Relaxed structures from a DFT study of a free-standing (001) film of 2 cation layers cut from monoclinic (P21/c) HfO2; bare

They can include metastable forms, forms that only their symmetry keeps from distorting, and reference structures, such as a clean host or a free molecule. Many lattices were held, and may come from another functional. Learned potentials proposed many of the starting structures, and made any amorphous part.

A film (4 Hf and 8 O atoms), relaxed in r2SCAN+rVV10:
12
Lattice="5.0868 0 0 0 5.1829 0 0 0 18.8" pbc="T T F"
O 4.097 1.859 7.015
O 0.079 4.616 7.398
Hf 3.316 0.397 7.988
Hf 0.096 2.898 8.264
O 1.783 1.675 8.563
O 3.558 3.885 9.234
O 4.069 1.24 9.722
O 0.958 3.63 10.105
Hf 2.458 2.396 10.56
Hf 4.81 4.878 10.9
O 1.276 0.977 11.385
O 3.6 3.567 11.785

A film (4 Hf and 8 O atoms), relaxed in r2SCAN+rVV10:
12
Lattice="5.0868 0 0 0 5.1829 0 0 0 18.5" pbc="T T F"
O 4.151 1.655 7.023
O 1.607 4.247 7.023
Hf 2.915 0.384 7.876
Hf 0.372 2.976 7.876
O 1.454 1.49 8.68
O 3.997 4.081 8.681
O 3.639 1.093 9.819
O 1.095 3.685 9.819
Hf 2.177 2.199 10.624
Hf 4.721 4.79 10.624
O 0.942 0.928 11.477
O 3.485 3.52 11.477
